Relaxed surfaces of Nd2Pd5Ge2 (P4/mmm)

Miller indices refer to the conventional cell with roughly a = 4.3 Å, c = 9.2 Å. A slab's termination, or an adsorbate's site, needn't be the most stable one. Unless it was free, the lattice is the bulk crystal's, which may come from another functional.

A (001) slab (4 Ge, 4 Nd and 10 Pd atoms), relaxed in RPBE:
18
Lattice="4.3515 0 0 0 8.703 0 0 0 24.791" pbc="T T F"
Nd 0 0 8.243
Ge 2.176 2.216 8.937
Ge 2.176 6.487 8.937
Pd 2.176 0 10.33
Pd 0 2.18 10.269
Pd 2.176 4.351 10.26
Pd 0 6.523 10.269
Nd 0 4.351 12.35
Nd 0 0 12.441
Pd 2.176 2.176 12.396
Pd 2.176 6.527 12.396
Pd 2.176 0 14.532
Pd 0 2.171 14.522
Pd 2.176 4.351 14.461
Pd 0 6.532 14.522
Ge 2.176 2.136 15.854
Ge 2.176 6.567 15.854
Nd 0 4.351 16.548

A (001) slab with O added as an adsorbate (8 Ge, 8 Nd, 1 O and 20 Pd atoms), relaxed in RPBE with the first 22 atoms held:
37
Lattice="8.703 0 0 0 8.703 0 0 0 24.791" pbc="T T F"
Nd 0 0 6.993
Nd 4.351 0 6.993
Ge 2.176 2.216 7.687
Ge 6.527 2.216 7.687
Ge 2.176 6.487 7.687
Ge 6.527 6.487 7.687
Pd 0 2.18 9.019
Pd 4.351 2.18 9.019
Pd 2.176 4.351 9.01
Pd 6.527 4.351 9.01
Pd 0 6.523 9.019
Pd 4.351 6.523 9.019
Pd 2.176 0 9.08
Pd 6.527 0 9.08
Pd 2.176 2.176 11.146
Pd 6.527 2.176 11.146
Nd 0 4.351 11.1
Nd 4.351 4.351 11.1
Pd 2.176 6.527 11.146
Pd 6.527 6.527 11.146
Nd 0 0 11.191
Nd 4.351 0 11.191
Pd 2.176 4.594 13.154
Pd 2.176 8.59 13.19
Pd 4.557 2.151 13.277
Pd 8.497 2.151 13.277
Pd 6.527 4.305 13.306
Pd 4.359 6.537 13.321
Pd 8.695 6.537 13.321
Pd 6.527 8.691 13.344
Ge 2.176 2.226 13.839
Ge 6.527 6.492 14.564
Ge 2.176 6.645 14.657
Ge 6.527 2.119 14.81
Nd 0.351 4.219 15.631
Nd 4 4.219 15.631
O 2.176 3.943 16.755

A (001) slab (8 Ge, 8 Nd and 20 Pd atoms), relaxed in RPBE with the first 22 atoms held:
36
Lattice="8.703 0 0 0 8.703 0 0 0 24.791" pbc="T T F"
Nd 0 0 6.993
Nd 4.351 0 6.993
Ge 2.176 2.216 7.687
Ge 6.527 2.216 7.687
Ge 2.176 6.487 7.687
Ge 6.527 6.487 7.687
Pd 0 2.18 9.019
Pd 4.351 2.18 9.019
Pd 2.176 4.351 9.01
Pd 6.527 4.351 9.01
Pd 0 6.523 9.019
Pd 4.351 6.523 9.019
Pd 2.176 0 9.08
Pd 6.527 0 9.08
Pd 2.176 2.176 11.146
Pd 6.527 2.176 11.146
Nd 0 4.351 11.1
Nd 4.351 4.351 11.1
Pd 2.176 6.527 11.146
Pd 6.527 6.527 11.146
Nd 0 0 11.191
Nd 4.351 0 11.191
Pd 6.527 4.345 13.212
Pd 2.176 4.36 13.207
Pd 6.527 0.003 13.283
Pd 4.36 2.166 13.27
Pd 8.694 2.166 13.27
Pd 0.004 6.537 13.272
Pd 4.347 6.537 13.272
Pd 2.176 8.697 13.281
Ge 2.176 2.142 14.579
Ge 6.527 2.135 14.615
Ge 2.176 6.565 14.61
Ge 6.527 6.562 14.589
Nd 0.002 4.35 15.295
Nd 4.349 4.35 15.295

A (001) slab with CO added as an adsorbate (1 C, 8 Ge, 8 Nd, 1 O and 20 Pd atoms), relaxed in RPBE with the first 22 atoms held:
38
Lattice="8.703 0 0 0 8.703 0 0 0 24.791" pbc="T T F"
Nd 0 0 6.993
Nd 4.351 0 6.993
Ge 2.176 2.216 7.687
Ge 6.527 2.216 7.687
Ge 2.176 6.487 7.687
Ge 6.527 6.487 7.687
Pd 0 2.18 9.019
Pd 4.351 2.18 9.019
Pd 2.176 4.351 9.01
Pd 6.527 4.351 9.01
Pd 0 6.523 9.019
Pd 4.351 6.523 9.019
Pd 2.176 0 9.08
Pd 6.527 0 9.08
Pd 2.176 2.176 11.146
Pd 6.527 2.176 11.146
Nd 0 4.351 11.1
Nd 4.351 4.351 11.1
Pd 2.176 6.527 11.146
Pd 6.527 6.527 11.146
Nd 0 0 11.191
Nd 4.351 0 11.191
Pd 2.164 4.351 13.113
Pd 6.534 4.35 13.223
Pd 4.39 2.19 13.279
Pd 8.681 2.178 13.287
Pd 4.388 6.511 13.28
Pd 8.681 6.523 13.287
Pd 2.166 8.701 13.257
Pd 6.532 8.702 13.291
Ge 2.194 2.173 14.488
Ge 2.193 6.527 14.49
Ge 6.525 2.173 14.594
Ge 6.525 6.528 14.594
Nd 0.118 4.349 15.467
Nd 4.176 4.349 15.532
C 2.258 4.332 17.096
O 1.257 4.325 17.781

A (001) slab with CO added as an adsorbate (1 C, 8 Ge, 8 Nd, 1 O and 20 Pd atoms), relaxed in RPBE with the first 22 atoms held:
38
Lattice="8.703 0 0 0 8.703 0 0 0 24.791" pbc="T T F"
Nd 0 0 6.993
Nd 4.351 0 6.993
Ge 2.176 2.216 7.687
Ge 6.527 2.216 7.687
Ge 2.176 6.487 7.687
Ge 6.527 6.487 7.687
Pd 0 2.18 9.019
Pd 4.351 2.18 9.019
Pd 2.176 4.351 9.01
Pd 6.527 4.351 9.01
Pd 0 6.523 9.019
Pd 4.351 6.523 9.019
Pd 2.176 0 9.08
Pd 6.527 0 9.08
Pd 2.176 2.176 11.146
Pd 6.527 2.176 11.146
Nd 0 4.351 11.1
Nd 4.351 4.351 11.1
Pd 2.176 6.527 11.146
Pd 6.527 6.527 11.146
Nd 0 0 11.191
Nd 4.351 0 11.191
Pd 2.176 4.331 13.216
Pd 6.527 4.331 13.216
Pd 2.192 0.002 13.282
Pd 6.511 0.002 13.282
Pd 0 2.15 13.257
Pd 4.351 2.167 13.274
Pd 0 6.546 13.257
Pd 4.351 6.544 13.271
Ge 2.149 2.137 14.6
Ge 6.554 2.137 14.6
Ge 2.161 6.546 14.571
Ge 6.542 6.546 14.571
Nd 4.351 4.329 15.288
Nd 0 4.422 15.396
C 0 6.416 17.106
O 0 7.32 17.828

A (001) slab with OH added as an adsorbate (8 Ge, 1 H, 8 Nd, 1 O and 20 Pd atoms), relaxed in RPBE with the first 22 atoms held:
38
Lattice="8.703 0 0 0 8.703 0 0 0 24.791" pbc="T T F"
Nd 0 0 6.993
Nd 4.351 0 6.993
Ge 2.176 2.216 7.687
Ge 6.527 2.216 7.687
Ge 2.176 6.487 7.687
Ge 6.527 6.487 7.687
Pd 0 2.18 9.019
Pd 4.351 2.18 9.019
Pd 2.176 4.351 9.01
Pd 6.527 4.351 9.01
Pd 0 6.523 9.019
Pd 4.351 6.523 9.019
Pd 2.176 0 9.08
Pd 6.527 0 9.08
Pd 2.176 2.176 11.146
Pd 6.527 2.176 11.146
Nd 0 4.351 11.1
Nd 4.351 4.351 11.1
Pd 2.176 6.527 11.146
Pd 6.527 6.527 11.146
Nd 0 0 11.191
Nd 4.351 0 11.191
Pd 2.175 4.574 13.142
Pd 2.175 8.582 13.202
Pd 4.551 2.156 13.268
Pd 8.505 2.157 13.268
Pd 6.528 4.322 13.287
Pd 4.365 6.543 13.317
Pd 8.689 6.543 13.317
Pd 6.528 8.694 13.354
Ge 2.177 2.212 13.912
Ge 6.527 6.491 14.61
Ge 2.176 6.625 14.679
Ge 6.528 2.162 14.811
Nd 0.264 4.297 15.474
Nd 4.088 4.297 15.474
O 2.176 3.883 16.936
H 2.176 3.033 17.407

A (001) slab (2 Ge, 2 Nd and 5 Pd atoms), relaxed in RPBE with the first 4 atoms held:
9
Lattice="4.3515 0 0 0 4.3515 0 0 0 23.5241" pbc="T T F"
Nd 0 0 6.931
Ge 2.176 2.176 7.548
Pd 2.176 0 9.042
Pd 0 2.176 9.042
Nd 0 0 11.189
Pd 2.176 2.176 11.159
Pd 2.176 0 13.279
Pd 0 2.176 13.279
Ge 2.176 2.176 14.5

A (001) slab with H added as an adsorbate (4 Ge, 1 H, 4 Nd and 10 Pd atoms), relaxed in RPBE with the first 10 atoms held:
19
Lattice="4.3515 4.3515 0 -4.3515 4.3515 0 0 0 23.5241" pbc="T T F"
Ge -2.176 2.176 6.561
Ge 2.176 2.176 6.561
Pd 0 2.176 7.779
Pd -2.176 4.351 7.779
Pd 2.176 4.351 7.779
Pd 0 6.527 7.779
Nd 0 0 9.879
Pd -2.176 2.176 9.879
Pd 2.176 2.176 9.879
Nd 0 4.351 9.879
Pd 0 2.176 12.013
Pd -2.176 4.351 12.034
Pd 2.176 4.351 12.034
Pd 0 6.527 11.993
Ge -2.079 6.527 13.399
Ge 2.079 6.527 13.399
Nd 0 0.274 14.268
Nd 0 4.078 14.268
H 0 2.176 15.646

A (001) slab with H added as an adsorbate (4 Ge, 1 H, 4 Nd and 10 Pd atoms), relaxed in RPBE with the first 8 atoms held:
19
Lattice="4.3515 4.3515 0 -4.3515 4.3515 0 0 0 23.5241" pbc="T T F"
Nd 0 0 6.931
Nd 0 4.351 6.931
Ge -2.176 2.176 7.548
Ge 2.176 2.176 7.548
Pd 0 2.176 9.042
Pd -2.176 4.351 9.042
Pd 2.176 4.351 9.042
Pd 0 6.527 9.042
Pd 2.176 2.176 11.107
Nd 0 0 11.181
Pd -2.176 2.176 11.166
Nd 0 4.351 11.181
Pd 0.034 2.176 13.273
Pd 2.176 4.317 13.274
Pd -2.176 4.386 13.274
Pd -0.034 6.527 13.275
Ge -2.175 2.176 14.394
Ge 2.175 2.176 14.548
H 2.176 2.176 16.112

A (001) slab with CO added as an adsorbate (1 C, 4 Ge, 4 Nd, 1 O and 10 Pd atoms), relaxed in RPBE with the first 10 atoms held:
20
Lattice="4.3515 4.3515 0 -4.3515 4.3515 0 0 0 23.5241" pbc="T T F"
Ge -2.176 2.176 6.561
Ge 2.176 2.176 6.561
Pd 0 2.176 7.779
Pd -2.176 4.351 7.779
Pd 2.176 4.351 7.779
Pd 0 6.527 7.779
Nd 0 0 9.879
Pd -2.176 2.176 9.879
Pd 2.176 2.176 9.879
Nd 0 4.351 9.879
Pd -0.016 2.17 11.976
Pd -2.182 4.355 12.033
Pd -0.02 6.531 11.977
Pd 2.171 4.351 12.075
Ge -2.153 2.188 13.424
Ge 2.113 2.175 13.448
Nd 0.001 8.632 14.228
Nd -0.04 4.477 14.257
C -0.391 6.41 15.781
O -0.479 7.405 16.468

A (001) slab with C added as an adsorbate (1 C, 8 Ge, 8 Nd and 20 Pd atoms), relaxed in RPBE with the first 22 atoms held:
37
Lattice="8.703 0 0 0 8.703 0 0 0 24.791" pbc="T T F"
Nd 0 0 6.993
Nd 4.351 0 6.993
Ge 2.176 2.216 7.687
Ge 6.527 2.216 7.687
Ge 2.176 6.487 7.687
Ge 6.527 6.487 7.687
Pd 0 2.18 9.019
Pd 4.351 2.18 9.019
Pd 2.176 4.351 9.01
Pd 6.527 4.351 9.01
Pd 0 6.523 9.019
Pd 4.351 6.523 9.019
Pd 2.176 0 9.08
Pd 6.527 0 9.08
Pd 2.176 2.176 11.146
Pd 6.527 2.176 11.146
Nd 0 4.351 11.1
Nd 4.351 4.351 11.1
Pd 2.176 6.527 11.146
Pd 6.527 6.527 11.146
Nd 0 0 11.191
Nd 4.351 0 11.191
Pd 4.394 2.164 13.238
Pd 8.66 2.164 13.238
Pd 6.527 4.365 13.199
Pd 2.176 8.65 13.233
Pd 6.527 0.012 13.281
Pd 2.176 4.359 13.266
Pd 0.007 6.52 13.283
Pd 4.345 6.52 13.283
Ge 2.176 2.038 14.485
Ge 6.527 2.176 14.594
Ge 2.176 6.596 14.6
Ge 6.527 6.563 14.559
Nd 0.028 4.357 15.482
Nd 4.323 4.357 15.482
C 2.176 3.432 15.772

A (001) slab with H added as an adsorbate (8 Ge, 1 H, 8 Nd and 20 Pd atoms), relaxed in RPBE with the first 22 atoms held:
37
Lattice="8.703 0 0 0 8.703 0 0 0 24.791" pbc="T T F"
Nd 0 0 6.993
Nd 4.351 0 6.993
Ge 2.176 2.216 7.687
Ge 6.527 2.216 7.687
Ge 2.176 6.487 7.687
Ge 6.527 6.487 7.687
Pd 0 2.18 9.019
Pd 4.351 2.18 9.019
Pd 2.176 4.351 9.01
Pd 6.527 4.351 9.01
Pd 0 6.523 9.019
Pd 4.351 6.523 9.019
Pd 2.176 0 9.08
Pd 6.527 0 9.08
Pd 2.176 2.176 11.146
Pd 6.527 2.176 11.146
Nd 0 4.351 11.1
Nd 4.351 4.351 11.1
Pd 2.176 6.527 11.146
Pd 6.527 6.527 11.146
Nd 0 0 11.191
Nd 4.351 0 11.191
Pd 2.176 4.352 13.148
Pd 2.176 8.701 13.207
Pd 6.527 0 13.324
Pd 4.405 2.17 13.276
Pd 8.649 2.17 13.276
Pd 6.527 4.352 13.26
Pd 4.404 6.534 13.277
Pd 8.65 6.534 13.277
Ge 2.176 2.129 14.448
Ge 2.176 6.572 14.452
Ge 6.527 2.191 14.635
Ge 6.527 6.512 14.634
Nd 0.256 4.351 15.468
Nd 4.096 4.351 15.468
H 2.176 4.346 16.77
